Relaxed structures from a DFT study of these cases:
- an O vacancy with added NH near the interface of amorphous SiO2 on amorphous InGaZnO4
- an O vacancy near the interface of amorphous SiO2 on amorphous InGaZnO4

They can include metastable forms and reference structures, such as a clean host or a free molecule. Learned potentials proposed many of the starting structures, and made any amorphous part.

A periodic cell (Ga20HIn20NO149Si35Zn20, charge +2), relaxed in r2SCAN:
246
Lattice="11 0 0 0 11 0 0 0 26.3236" pbc="T T T"
Si 9.324 10.088 0.125
O 7.632 9.974 0.21
O 4.709 10.256 0.155
O 6.732 1.88 0.408
O 9.796 0.542 0.51
Zn 0.463 5.768 0.543
O 1.558 7.453 0.511
Zn 8.839 2.127 0.557
O 4.659 3.731 0.582
Ga 6.27 0.15 0.729
O 2.15 2.486 0.726
O 2.032 10.385 0.793
In 5.423 5.784 0.897
O 9.558 5.986 0.991
O 6.653 7.458 1.156
O 10.01 9.024 1.172
Ga 0.906 8.739 1.844
Zn 3.012 3.864 1.937
In 8.648 7.552 1.872
In 1.833 0.99 2.154
O 9.068 3.187 2.161
O 1.065 4.713 2.17
O 6.032 10.826 2.503
O 4.291 5.413 2.644
Zn 4.572 9.418 2.6
Ga 10.694 3.601 2.841
O 2.676 8.479 2.806
O 10.947 7.491 3.06
O 0.695 10.268 3.135
O 6.01 2.848 3.164
O 3.461 10.965 3.286
O 0.51 2.052 3.411
Zn 7.846 2.421 3.38
O 3.179 2.578 3.452
Ga 5.527 4.512 3.75
Zn 3.662 7.008 3.654
O 8.154 8.553 3.653
Zn 0.782 5.909 3.806
Zn 7.363 10.284 3.846
O 6.985 5.639 3.872
In 4.986 1.236 3.985
Ga 2.224 9.856 4.112
O 8.531 0.814 4.229
O 5.107 8.26 4.183
O 10.329 4.536 4.465
In 10.615 0.595 4.645
Zn 6.818 7.436 4.763
In 9.949 8.175 4.758
O 2.388 6.159 4.866
Ga 2.48 2.215 5.117
In 8.359 4.903 5.293
O 6.122 10.931 5.274
O 1.728 0.558 5.427
O 4.752 4.608 5.423
O 7.216 3.149 5.624
O 2.667 9.048 5.676
O 8.593 6.919 5.822
O 10.552 9.829 5.76
O 4.181 1.884 5.949
Zn 4.999 9.366 5.896
O 0.191 7.009 6.089
O 1.786 3.564 6.229
Ga 3.096 4.943 6.184
In 7.875 1.222 6.334
O 10.067 1.846 6.3
Zn 10.796 3.647 6.258
Ga 1.917 7.521 6.353
Ga 5.559 3.458 6.704
O 6.209 8.008 6.811
O 9.343 4.732 7.248
In 1.986 10.476 7.243
O 3.149 6.452 7.288
Ga 9.904 6.592 7.403
O 8.103 10.497 7.502
Ga 4.478 0.912 7.647
O 6.077 1.798 7.625
Zn 9.977 9.824 7.608
O 4.212 10.09 7.616
O 6.426 4.881 7.721
Zn 5.317 6.53 7.723
O 3.909 3.959 7.822
Ga 7.48 8.79 7.906
O 1.594 8.587 8.173
Zn 10.334 1.66 8.303
O 9.192 8.097 8.254
O 2.772 1.271 8.396
O 8.455 2.224 8.441
O 0.302 10.977 8.424
Ga 2.396 3.088 8.469
Ga 7.897 4.04 8.578
O 0.272 6.019 8.656
O 0.561 3.192 8.82
In 2.091 6.804 9.188
O 4.545 7.393 9.318
Ga 6.828 1.435 9.358
O 6.868 9.032 9.647
O 5.068 0.603 9.729
Ga 10.69 4.607 9.67
Zn 4.952 4.449 9.81
In 4.802 9.472 9.806
O 6.589 3.276 9.923
O 8.883 4.914 9.907
Zn 0.936 9.69 9.909
N 3.88 6.296 10.168
O 3.186 3.288 10.277
In 3.267 1.22 10.747
O 7.683 0.642 10.802
O 2.844 10.117 10.787
O 6.346 6.053 10.904
O 1.284 7.907 10.94
In 8.409 9.612 10.946
O 10.379 10.337 10.876
O 0.421 4.946 11.343
O 9.776 2.517 11.363
Ga 8.053 5.815 11.36
H 2.149 7.88 11.379
Zn 1.902 3.752 11.633
In 7.72 2.576 11.716
Ga 10.626 0.948 11.785
Ga 4.89 6.687 11.774
O 9.119 7.265 11.762
O 1.369 1.7 11.873
O 4.83 8.587 12.081
O 5.74 2.45 12.386
In 0.261 6.855 12.491
Zn 10.168 3.937 12.673
O 7.928 4.464 12.67
O 7.739 9.465 12.94
In 3.047 9.76 12.921
O 3.648 0.901 12.952
O 4.587 5.473 13.163
O 2.271 6.684 13.214
O 9.957 0.134 13.38
Si 5.118 1.439 13.522
O 2.423 3.99 13.48
Zn 8.691 7.882 13.633
Ga 5.917 9.16 13.574
O 5.991 0.073 13.657
O 10.616 8.495 13.684
Zn 7.971 0.227 13.846
O 10.289 5.548 13.77
Si 3.079 5.445 13.892
O 1.389 10.522 13.879
In 6.123 4.022 13.99
In 1.819 1.942 14.05
O 8.16 2.124 14.135
O 10.79 2.699 14.091
Si 10.869 10.011 14.165
O 6.643 7.601 14.285
O 4.185 9.23 14.597
O 5.007 2.411 14.773
Si 9.465 2.571 15.036
Si 9.792 5.485 15.303
O 8.671 6.692 15.436
O 6.436 5.22 15.548
O 3.34 5.578 15.483
O 9.123 4.054 15.615
Si 7.002 6.689 15.598
O 10.35 10.07 15.702
O 2.095 2.055 16.009
O 0.064 5.749 16.221
Si 4.104 9.728 16.176
O 9.791 1.577 16.262
O 5.442 10.6 16.334
O 2.78 10.575 16.487
O 7.932 10.815 16.494
Si 9.535 0.043 16.706
O 4.421 3.736 17.047
Si 3.578 5.094 17.022
O 6.595 7.434 16.959
Si 2.488 1.041 17.177
O 4.192 8.496 17.184
Si 6.558 0.214 17.308
O 6.345 1.812 17.423
O 2.105 4.93 17.691
Si 0.605 5.529 17.719
O 4.461 6.109 17.934
Si 5.258 7.501 17.887
O 3.816 1.436 18.029
Si 4.989 2.551 17.963
O 9.967 10.756 18.217
O 1.293 0.938 18.251
O 0.6 7.014 18.359
O 10.59 4.558 18.523
O 6.52 10.546 18.776
Si 10.947 0.721 19.094
O 10.08 2.071 19.299
O 5.795 8.064 19.313
O 5.382 3.134 19.423
O 2.637 8.087 19.678
Si 10.345 3.579 19.788
Si 1.18 7.39 19.805
Si 5.91 9.583 19.924
O 4.383 9.948 20.337
O 3.133 4.025 20.416
O 0.309 0.06 20.507
O 1.336 6.027 20.647
O 0.201 8.424 20.566
O 0.669 3.502 20.697
Si 4.711 3.875 20.677
O 9.114 4.123 20.711
O 5.266 5.387 20.887
Si 3.367 8.838 20.922
Si 1.79 4.558 21.113
O 6.756 9.72 21.283
Si 0.649 9.757 21.385
O 4.09 7.685 21.819
O 2.224 9.621 21.754
O 4.955 3.02 22.026
Si 5.041 6.411 22.116
Si 8.829 3.963 22.294
O 6.511 6.955 22.464
O 7.533 3.051 22.552
O 1.965 4.649 22.709
O 6.08 0.827 22.822
O 10.859 9.854 22.769
Si 6.766 10.362 22.791
O 8.934 8.049 22.867
Si 6.103 2.421 22.985
O 10.169 3.394 22.995
O 8.577 5.405 23.064
O 8.343 10.613 23.116
Si 7.894 6.887 23.247
O 4.407 5.548 23.368
Si 9.454 9.493 23.429
Si 2.957 5.019 23.91
O 6.084 9.403 23.883
O 5.76 2.838 24.519
Si 10.587 3.402 24.561
O 2.374 6.299 24.735
O 0.754 2.312 24.809
O 2.999 3.66 24.812
O 7.62 6.933 24.859
O 9.701 9.444 25.017
O 2.838 9.05 25.073
O 3.002 0.884 25.152
O 10.921 4.891 25.162
O 9.147 3.136 25.307
Si 2.257 2.335 25.425
In 8.724 5.236 25.611
In 6.209 8.434 25.642
Si 2.762 7.538 25.702
Si 3.128 10.43 25.908
Si 5.951 3.19 26.08
O 4.318 7.264 26.189
O 6.886 4.529 26.287

A periodic cell (Ga20HIn20NO149Si35Zn20, charge +2), relaxed in r2SCAN:
246
Lattice="11 0 0 0 11 0 0 0 26.3236" pbc="T T T"
Si 9.313 10.092 0.112
O 4.733 10.276 0.105
O 7.624 9.97 0.191
O 6.726 1.891 0.427
O 9.761 0.556 0.499
O 1.556 7.473 0.517
Zn 8.834 2.158 0.6
O 4.653 3.748 0.583
Zn 0.448 5.792 0.561
Ga 6.276 0.154 0.728
O 2.166 2.502 0.735
O 2.072 10.404 0.817
In 5.408 5.799 0.904
O 9.538 6.022 0.986
O 6.618 7.49 1.162
O 10.004 9.043 1.175
In 8.614 7.582 1.865
Ga 0.931 8.749 1.862
Zn 3.019 3.878 1.955
In 1.888 1.007 2.188
O 9.06 3.229 2.191
O 1.07 4.737 2.181
O 6.055 10.8 2.503
O 4.314 5.421 2.674
Zn 4.619 9.388 2.663
O 2.743 8.471 2.826
Ga 10.705 3.625 2.859
O 10.993 7.502 3.073
O 0.736 10.257 3.149
O 6.013 2.862 3.182
O 3.508 10.946 3.327
O 0.477 2.041 3.361
O 3.157 2.558 3.448
Zn 7.862 2.498 3.465
Zn 3.683 7 3.726
O 8.165 8.556 3.661
Ga 5.553 4.531 3.785
Zn 0.828 5.924 3.841
Zn 7.412 10.299 3.845
O 7.015 5.649 3.931
In 5.03 1.222 3.995
Ga 2.257 9.839 4.138
O 8.556 0.845 4.242
O 5.154 8.238 4.276
O 10.371 4.546 4.5
In 10.65 0.618 4.653
In 9.971 8.193 4.754
O 2.416 6.156 4.923
Zn 6.85 7.426 4.866
Ga 2.55 2.222 5.16
O 6.184 10.905 5.283
O 1.744 0.576 5.42
In 8.409 4.95 5.375
O 4.767 4.593 5.455
O 7.293 3.168 5.597
O 2.647 9.031 5.713
O 8.592 6.979 5.848
O 10.523 9.862 5.763
O 4.251 1.891 5.918
Zn 5.048 9.33 5.966
O 0.18 7.042 6.101
In 7.91 1.241 6.342
O 10.11 1.873 6.33
O 1.873 3.561 6.305
Zn 10.87 3.679 6.298
Ga 3.157 4.995 6.272
Ga 1.898 7.522 6.46
Ga 5.639 3.527 6.74
O 6.252 7.965 6.95
O 9.46 4.791 7.287
In 2.019 10.499 7.255
O 3.008 6.411 7.416
Ga 9.995 6.653 7.497
Ga 4.517 0.976 7.637
O 6.141 1.841 7.611
Zn 10.03 9.854 7.628
O 4.28 10.15 7.568
O 8.155 10.565 7.552
O 6.6 4.934 7.661
O 4.017 3.911 7.917
Ga 7.529 8.868 7.924
O 2.77 1.262 8.249
O 1.58 8.654 8.211
Zn 10.36 1.688 8.336
O 9.226 8.154 8.29
Ga 2.398 3.049 8.421
Zn 5.715 6.597 8.359
O 0.318 0.017 8.467
O 8.501 2.256 8.475
Ga 7.951 4.052 8.609
O 0.57 3.248 8.798
O 0.35 6.189 8.769
Ga 6.853 1.46 9.374
In 2.286 6.97 9.363
O 4.408 7.617 9.418
Ga 10.759 4.71 9.63
O 6.872 9.081 9.646
O 5.069 0.698 9.7
In 4.793 9.593 9.746
O 6.593 3.291 9.932
Zn 4.797 4.118 9.889
O 8.934 4.932 9.914
Zn 0.924 9.647 9.96
O 3.1 3.051 10.267
O 6.339 6.136 10.446
N 3.479 5.607 10.551
O 2.865 10.11 10.736
O 7.688 0.678 10.834
In 3.251 1.102 10.93
O 10.347 10.362 10.853
In 8.402 9.592 10.952
O 1.386 8.035 11.083
Ga 7.968 5.87 11.23
O 0.43 4.949 11.346
O 9.747 2.532 11.411
H 2.933 5.353 11.369
Ga 4.847 6.728 11.356
Zn 1.819 3.629 11.604
O 8.987 7.337 11.682
Ga 10.579 0.937 11.83
In 7.705 2.618 11.795
O 1.299 1.681 11.92
O 4.796 8.506 12.023
O 5.695 2.511 12.368
In 0.188 6.909 12.369
O 7.706 4.61 12.579
Zn 10.26 3.941 12.655
In 2.715 8.939 12.727
O 7.621 9.498 12.896
O 3.585 1.104 13.048
O 4.603 5.664 13.079
O 2.227 6.818 13.333
O 9.928 0.087 13.391
O 2.446 4.101 13.406
Si 5.087 1.517 13.54
Ga 5.769 9.187 13.533
O 5.927 0.129 13.644
Zn 8.557 7.9 13.601
O 10.213 5.577 13.684
O 10.454 8.425 13.683
O 1.381 10.243 13.711
Zn 7.909 0.209 13.848
In 6.013 4.216 13.908
Si 3.121 5.543 13.856
In 1.876 1.981 14.049
O 8.197 2.118 14.027
O 10.826 2.71 14.092
Si 10.854 9.929 14.129
O 6.645 7.703 14.343
O 4.079 9.203 14.492
O 5.095 2.537 14.771
Si 9.461 2.57 14.982
Si 9.758 5.494 15.24
O 3.408 5.563 15.447
O 8.653 6.693 15.448
O 9.085 4.055 15.528
O 6.393 5.285 15.549
Si 6.992 6.74 15.626
O 10.387 10.067 15.686
O 2.086 2.051 16.015
Si 4.042 9.691 16.068
O 9.739 1.572 16.211
O 0.045 5.706 16.158
O 5.391 10.564 16.247
O 2.739 10.552 16.447
O 7.9 10.791 16.395
Si 9.508 0.028 16.645
Si 3.583 5.08 16.995
O 6.598 7.455 17.006
O 4.409 3.714 17.061
O 4.163 8.466 17.096
Si 6.514 0.166 17.223
Si 2.459 1.002 17.162
O 6.304 1.761 17.381
O 2.092 4.916 17.622
Si 0.59 5.508 17.661
O 4.442 6.101 17.921
Si 5.216 7.507 17.866
O 3.786 1.4 18.019
Si 4.967 2.509 17.956
O 1.25 0.895 18.222
O 9.892 10.768 18.175
O 0.595 6.995 18.3
O 10.585 4.549 18.497
O 6.491 10.494 18.693
Si 10.896 0.703 19.059
O 10.063 2.073 19.279
O 5.711 8.065 19.31
O 5.37 3.079 19.422
O 2.622 8.103 19.62
Si 1.179 7.374 19.745
Si 10.333 3.579 19.769
Si 5.873 9.592 19.886
O 4.354 9.977 20.314
O 3.118 3.963 20.415
O 0.241 0.022 20.468
O 0.186 8.385 20.522
O 1.373 6.012 20.581
O 0.648 3.504 20.691
Si 4.7 3.843 20.666
O 9.11 4.123 20.709
O 5.228 5.369 20.856
Si 3.345 8.845 20.874
Si 1.787 4.547 21.091
O 6.734 9.755 21.236
Si 0.614 9.725 21.341
O 2.192 9.614 21.706
O 4.069 7.688 21.77
O 4.964 3.02 22.032
Si 5.014 6.411 22.074
Si 8.825 3.961 22.293
O 6.494 6.939 22.415
O 7.541 3.03 22.551
O 1.947 4.673 22.69
O 10.84 9.813 22.736
O 6.07 0.823 22.848
Si 6.752 10.357 22.762
O 8.909 8.032 22.872
Si 6.107 2.419 22.994
O 10.162 3.407 23.012
O 8.548 5.397 23.071
O 8.331 10.6 23.088
Si 7.854 6.879 23.236
O 4.384 5.569 23.342
Si 9.439 9.479 23.414
O 6.081 9.368 23.833
Si 2.937 5.04 23.893
O 5.773 2.856 24.528
Si 10.579 3.416 24.578
O 2.354 6.319 24.726
O 0.748 2.333 24.831
O 2.987 3.683 24.803
O 7.564 6.926 24.847
O 9.7 9.456 25.003
O 2.83 9.07 25.076
O 2.995 0.904 25.152
O 10.904 4.912 25.174
O 9.145 3.149 25.336
Si 2.258 2.358 25.434
In 8.707 5.257 25.604
In 6.172 8.451 25.625
Si 2.75 7.554 25.695
Si 3.139 10.451 25.906
Si 5.951 3.202 26.092
O 4.306 7.268 26.175
O 6.887 4.539 26.316

A periodic cell (Ga20HIn20NO149Si35Zn20, charge +3, net moment 1 μB), relaxed in r2SCAN:
246
Lattice="11 0 0 0 11 0 0 0 26.3236" pbc="T T T"
Si 9.365 10.088 0.079
O 4.749 10.279 0.101
O 7.67 9.972 0.177
O 9.848 0.537 0.47
O 6.784 1.889 0.472
Zn 8.909 2.12 0.461
Zn 0.482 5.801 0.451
O 1.579 7.48 0.491
O 4.69 3.72 0.591
Ga 6.306 0.142 0.714
O 2.163 2.491 0.698
O 2.092 10.391 0.802
In 5.427 5.789 0.871
O 9.583 6.037 0.93
O 6.624 7.486 1.127
O 10.041 9.034 1.145
In 8.623 7.583 1.787
Ga 0.933 8.766 1.812
Zn 3.049 3.857 1.907
O 9.131 3.269 2.016
In 1.909 1.006 2.149
O 1.113 4.741 2.082
O 6.046 10.817 2.491
O 4.321 5.42 2.643
Zn 4.614 9.42 2.639
Ga 10.743 3.631 2.748
O 2.733 8.482 2.807
O 0.012 7.543 3.063
O 0.72 10.272 3.136
Zn 7.856 2.505 3.154
O 6.015 2.864 3.2
O 0.522 2.075 3.329
O 3.498 10.956 3.348
O 3.178 2.558 3.429
Zn 3.711 7.008 3.64
O 8.135 8.564 3.567
Zn 0.845 5.932 3.672
Ga 5.558 4.54 3.761
O 7.011 5.67 3.824
Zn 7.465 10.339 3.777
In 5.027 1.232 4.021
O 8.533 0.963 4.1
Ga 2.243 9.837 4.11
O 5.115 8.276 4.268
O 10.399 4.58 4.384
In 10.609 0.648 4.547
In 9.919 8.228 4.694
O 2.413 6.119 4.833
Zn 6.838 7.454 4.755
Ga 2.489 2.193 5.11
In 8.448 4.981 5.219
O 6.267 10.946 5.264
O 1.649 0.561 5.432
O 4.781 4.61 5.44
O 7.302 3.286 5.649
O 2.503 9.039 5.711
O 9.984 10.011 5.666
O 8.564 6.982 5.794
O 4.141 1.813 5.926
Zn 5.109 9.399 5.936
O 0.132 7.181 6.092
In 7.905 1.291 6.206
O 10.123 1.911 6.231
O 1.848 3.563 6.241
Zn 10.869 3.725 6.178
Ga 3.151 4.941 6.242
Ga 1.907 7.403 6.193
Ga 5.696 3.597 6.735
O 6.21 8.031 6.949
O 9.455 4.821 7.198
In 2.045 10.55 7.254
O 2.906 6.407 7.355
Ga 9.918 6.709 7.43
O 6.131 1.894 7.506
O 4.208 10.17 7.514
Zn 9.843 10.017 7.557
Ga 4.529 0.991 7.666
O 6.528 4.978 7.784
O 7.875 10.741 7.797
O 4.011 4.001 7.88
Ga 7.442 8.898 7.987
Zn 10.453 1.817 8.23
Zn 5.506 6.616 8.161
O 9.182 8.264 8.213
O 8.587 2.264 8.343
O 1.539 8.83 8.326
O 0.235 0.051 8.406
O 2.781 1.327 8.421
Ga 2.462 3.153 8.494
Ga 8.022 4.046 8.482
O 0.276 6.263 8.736
O 0.634 3.337 8.804
Ga 7.046 1.204 9.108
In 2.184 7.073 9.287
O 4.293 7.526 9.34
O 5.158 0.634 9.581
Ga 10.768 4.768 9.636
O 6.795 8.894 9.724
O 6.755 3.132 9.795
Zn 5.114 4.103 9.849
O 8.916 5.016 9.812
In 4.767 9.515 9.755
Zn 0.63 9.608 9.8
O 3.301 3.299 10.306
O 7.739 0.566 10.726
O 6.1 5.796 10.725
In 3.209 1.19 10.757
O 3.026 10.124 10.812
O 10.242 10.293 10.837
N 3.196 5.99 10.929
O 1.206 8.162 10.953
In 8.274 9.531 11.054
Ga 7.905 5.829 11.172
O 9.831 2.533 11.296
O 0.444 5.036 11.35
In 7.806 2.534 11.502
Zn 2.233 4.299 11.611
Ga 10.578 0.914 11.705
O 8.799 7.369 11.699
O 1.312 1.518 11.756
Ga 4.814 6.518 11.871
O 4.826 8.367 12.172
In 0.099 7.035 12.31
O 6.002 2.552 12.495
O 8.115 4.496 12.465
Zn 10.276 3.974 12.611
In 2.734 9.167 12.69
O 3.679 1.179 12.855
O 7.499 9.607 13.03
O 4.862 5.202 13.234
O 9.841 0.199 13.337
O 2.076 7.23 13.258
O 2.545 3.811 13.426
Si 5.076 1.659 13.492
O 10.357 8.563 13.599
O 10.331 5.668 13.696
Zn 8.485 7.961 13.655
Ga 5.739 9.194 13.656
O 1.311 10.414 13.725
In 1.777 1.727 13.863
O 5.87 0.342 13.967
Zn 7.839 0.328 13.985
In 6.794 3.987 14.03
O 10.841 2.727 14.055
Si 10.766 10.048 14.083
O 8.172 2.261 14.224
Si 3.863 4.338 14.212
H 2.158 7.005 14.196
O 6.6 7.649 14.411
O 4.049 9.297 14.522
O 4.776 2.948 14.559
Si 9.561 2.641 15.044
Si 9.877 5.599 15.238
O 8.699 6.737 15.443
O 9.205 4.152 15.542
O 3.506 5.23 15.51
O 6.524 5.192 15.584
Si 7.036 6.69 15.67
O 10.353 10.134 15.651
O 2.304 1.863 15.808
Si 4.028 9.604 16.147
O 0.148 5.807 16.171
O 9.806 1.627 16.261
O 5.41 10.397 16.407
O 7.918 10.844 16.398
O 2.714 10.401 16.59
Si 9.526 0.079 16.667
O 4.15 8.257 17.008
Si 2.476 0.942 17.107
Si 3.613 4.962 17.126
O 6.63 7.351 17.065
O 4.416 3.594 17.218
Si 6.543 0.105 17.287
O 6.267 1.693 17.401
O 2.099 4.899 17.694
Si 0.615 5.54 17.694
Si 5.228 7.423 17.891
O 4.488 6.001 18.004
O 1.188 1.025 18.071
O 3.758 1.285 18.063
Si 4.951 2.376 18.091
O 9.91 10.782 18.186
O 0.629 7.021 18.332
O 10.562 4.576 18.459
O 6.606 10.475 18.767
Si 10.93 0.749 19.029
O 10.065 2.09 19.289
O 5.701 8.061 19.303
O 5.377 2.921 19.553
O 2.66 8.148 19.62
Si 10.326 3.61 19.746
Si 1.222 7.412 19.769
Si 5.923 9.564 19.921
O 4.413 9.985 20.349
O 0.392 0.06 20.398
O 3.141 3.97 20.405
O 0.223 8.425 20.53
O 0.657 3.561 20.642
O 1.433 6.054 20.605
Si 4.707 3.801 20.729
O 9.092 4.149 20.669
O 5.276 5.319 20.88
Si 3.389 8.857 20.893
Si 1.811 4.568 21.081
O 6.786 9.689 21.269
Si 0.67 9.772 21.327
O 2.235 9.618 21.735
O 4.101 7.666 21.753
O 4.912 3.023 22.127
Si 5.051 6.395 22.073
Si 8.819 3.97 22.254
O 6.524 6.946 22.406
O 7.519 3.06 22.52
O 1.974 4.652 22.681
O 10.837 9.903 22.683
O 6.089 0.817 22.786
O 8.946 8.048 22.843
Si 6.767 10.349 22.769
O 10.174 3.399 22.928
Si 6.115 2.405 23.003
O 8.579 5.406 23.043
O 8.333 10.606 23.13
Si 7.895 6.89 23.213
O 4.41 5.574 23.349
Si 9.469 9.497 23.392
O 6.058 9.389 23.841
Si 2.962 5.033 23.884
Si 10.598 3.418 24.492
O 5.822 2.779 24.559
O 2.364 6.311 24.71
O 0.768 2.339 24.767
O 3.017 3.681 24.799
O 7.606 6.936 24.825
O 9.757 9.442 24.976
O 3.004 0.894 25.128
O 10.918 4.908 25.101
O 2.856 9.068 25.052
O 9.149 3.149 25.226
Si 2.268 2.351 25.395
In 8.731 5.243 25.57
In 6.191 8.441 25.601
Si 2.772 7.552 25.669
Si 3.16 10.446 25.884
Si 5.993 3.18 26.106
O 4.322 7.258 26.152
O 6.91 4.533 26.297

A periodic cell (Ga20HIn20NO149Si35Zn20, charge +4), relaxed in r2SCAN:
246
Lattice="11 0 0 0 11 0 0 0 26.3236" pbc="T T T"
Si 9.369 10.089 0.128
O 4.728 10.214 0.099
O 7.676 9.93 0.225
O 6.767 1.848 0.426
Zn 8.887 2.108 0.515
Zn 0.46 5.74 0.524
O 1.567 7.417 0.476
O 9.838 0.524 0.59
O 4.679 3.679 0.578
Ga 6.29 0.109 0.683
O 2.145 2.45 0.726
In 5.376 5.748 0.825
O 2.06 10.333 0.803
O 9.549 5.983 0.94
O 6.532 7.475 1.137
O 10.05 8.991 1.151
In 8.562 7.564 1.67
Ga 0.935 8.691 1.798
Zn 2.999 3.819 1.921
In 1.847 0.943 2.148
O 9.103 3.224 2.093
O 1.084 4.691 2.167
O 6.011 10.758 2.457
O 4.251 5.385 2.608
Zn 4.607 9.337 2.574
Ga 10.72 3.569 2.816
O 2.768 8.419 2.771
O 5.972 2.791 3.105
O 0.076 7.467 3.054
Zn 7.831 2.443 3.237
O 0.727 10.192 3.178
O 3.47 10.922 3.313
O 0.527 2.014 3.397
O 3.189 2.547 3.484
O 8.153 8.484 3.5
Ga 5.475 4.451 3.676
Zn 3.677 6.947 3.682
Zn 7.453 10.246 3.673
O 6.954 5.546 3.798
Zn 0.825 5.869 3.804
In 5.017 1.163 3.949
O 8.56 0.816 4.024
Ga 2.281 9.743 4.081
O 5.128 8.199 4.253
O 10.362 4.489 4.461
In 10.626 0.554 4.595
Zn 6.856 7.374 4.577
In 9.938 8.152 4.633
O 2.398 6.127 4.959
Ga 2.519 2.13 5.14
In 8.337 4.845 5.217
O 6.237 10.849 5.209
O 4.732 4.554 5.386
O 1.676 0.53 5.506
O 7.257 3.029 5.482
O 8.566 6.88 5.71
O 2.689 9.008 5.681
O 9.955 9.903 5.677
Zn 5.071 9.34 5.935
O 4.248 1.823 5.958
In 7.876 1.055 6.089
O 0.176 7.121 6.056
Zn 10.769 3.568 6.213
Ga 3.114 4.894 6.218
O 9.983 1.773 6.293
O 1.812 3.485 6.315
Ga 1.948 7.484 6.412
Ga 5.634 3.338 6.551
O 6.172 8.011 6.992
O 9.336 4.696 7.16
Ga 9.869 6.569 7.287
In 2.112 10.436 7.288
O 6.523 4.842 7.407
O 3.246 6.385 7.404
Zn 5.329 6.36 7.397
O 6.218 1.763 7.579
Zn 10.015 9.738 7.572
O 4.281 10.117 7.633
Ga 4.562 0.935 7.746
O 3.967 3.843 7.83
O 7.949 10.636 7.788
Ga 7.449 8.774 8.046
O 1.613 8.517 8.082
O 9.165 8.079 8.189
Zn 10.35 1.592 8.266
Ga 2.308 3.05 8.337
O 2.781 1.258 8.405
O 0.314 10.886 8.391
Ga 7.903 4.09 8.464
O 0.281 5.912 8.5
O 8.567 2.302 8.689
O 0.513 3.136 8.814
Ga 7.224 0.952 9.025
In 1.918 6.824 9.285
Ga 10.668 4.584 9.63
O 5.126 0.746 9.707
Zn 4.835 3.837 9.657
O 4.265 7.612 9.668
O 6.622 3.622 9.828
O 8.885 5.086 9.774
O 6.892 9.05 9.786
Zn 0.877 9.671 9.938
In 4.926 9.686 10.073
O 3.077 3.311 10.224
N 3.811 6.822 10.511
In 3.131 1.215 10.712
O 7.699 0.581 10.773
O 2.854 10.143 10.755
O 1.272 8.008 10.877
O 10.336 10.381 10.9
O 6.327 6.43 11.015
In 8.415 9.587 11.142
In 7.768 2.658 11.241
Ga 8.036 5.96 11.208
O 9.812 2.611 11.342
O 0.442 5.043 11.28
Zn 1.84 3.77 11.647
O 9.038 7.465 11.732
Ga 10.564 1.001 11.752
O 1.298 1.716 11.82
O 4.863 8.8 12.165
Ga 5.192 6.848 12.348
O 6.062 2.542 12.441
O 8.156 4.536 12.446
In 0.242 7.053 12.366
Zn 10.178 4.044 12.671
O 3.691 1.136 12.802
In 2.781 9.345 12.784
O 4.743 5.208 13.084
O 7.607 9.617 13.199
O 2.228 7.365 13.277
O 9.881 0.272 13.394
Si 5.08 1.686 13.41
O 2.486 3.788 13.442
Zn 8.67 8.043 13.641
O 10.395 5.729 13.731
O 10.545 8.64 13.663
Ga 5.765 9.453 13.718
O 1.359 10.584 13.789
O 5.91 0.401 13.947
In 1.768 1.791 13.999
In 6.824 3.928 13.964
Zn 7.916 0.404 14.063
O 10.823 2.811 14.118
Si 3.827 4.366 14.137
O 6.229 7.506 14.068
H 2.331 7.151 14.216
Si 10.824 10.148 14.15
O 8.174 2.303 14.343
O 4.75 2.967 14.462
O 4.058 9.403 14.584
Si 9.56 2.73 15.13
Si 9.79 5.709 15.225
O 8.503 6.801 15.18
O 6.419 5.178 15.45
O 3.502 5.282 15.428
Si 6.817 6.703 15.407
O 9.162 4.257 15.562
O 10.387 10.236 15.707
O 2.263 2.023 15.928
Si 4.005 9.725 16.204
O 9.836 1.727 16.349
O 10.932 6.054 16.263
O 5.434 10.452 16.425
O 7.942 10.937 16.418
O 2.702 10.558 16.596
Si 9.548 0.169 16.73
O 6.455 7.484 16.749
Si 3.569 5.029 17.052
O 4.031 8.392 17.084
Si 2.463 1.065 17.2
O 4.357 3.652 17.178
Si 6.557 0.194 17.305
O 6.254 1.779 17.367
O 2.034 5.023 17.567
Si 0.545 5.647 17.71
Si 5.187 7.507 17.796
O 4.478 6.07 17.899
O 3.772 1.373 18.126
Si 4.954 2.477 18.077
O 1.19 1.101 18.178
O 9.92 10.834 18.24
O 0.607 7.083 18.425
O 10.555 4.613 18.466
O 6.632 10.572 18.783
Si 10.916 0.805 19.113
O 5.808 8.102 19.167
O 10.021 2.135 19.338
O 5.432 3.058 19.502
O 2.686 8.122 19.692
Si 10.328 3.657 19.765
Si 1.23 7.433 19.857
Si 5.97 9.576 19.885
O 4.452 9.963 20.306
O 3.169 4.038 20.353
O 0.371 0.11 20.478
O 0.688 3.557 20.613
O 0.259 8.47 20.615
Si 4.732 3.874 20.706
O 9.131 4.23 20.715
O 1.407 6.063 20.68
O 5.291 5.388 20.896
Si 3.426 8.879 20.927
Si 1.831 4.565 21.078
O 6.812 9.656 21.25
Si 0.711 9.823 21.392
O 2.292 9.692 21.747
O 4.155 7.718 21.813
O 4.932 3.045 22.075
Si 5.072 6.42 22.126
Si 8.844 3.997 22.29
O 7.529 3.102 22.526
O 6.549 6.945 22.489
O 6.126 0.83 22.704
O 2.013 4.564 22.673
Si 6.804 10.36 22.736
O 10.902 9.924 22.764
O 8.984 8.065 22.892
Si 6.123 2.413 22.963
O 10.187 3.393 22.957
O 8.613 5.418 23.124
O 8.372 10.623 23.084
Si 7.933 6.913 23.276
O 4.413 5.562 23.369
Si 9.502 9.528 23.417
O 6.101 9.44 23.848
Si 2.962 4.998 23.886
O 5.794 2.75 24.522
Si 10.603 3.365 24.526
O 2.324 6.288 24.658
O 0.77 2.278 24.784
O 3.002 3.662 24.831
O 7.644 6.965 24.889
O 2.818 9.036 25.039
O 9.759 9.508 25.005
O 3.007 0.864 25.16
O 9.15 3.083 25.247
O 10.931 4.839 25.162
Si 2.265 2.319 25.417
In 8.732 5.187 25.561
Si 2.737 7.51 25.633
In 6.148 8.423 25.578
Si 3.134 10.401 25.885
Si 5.976 3.145 26.071
O 4.296 7.215 26.09
O 6.886 4.508 26.253
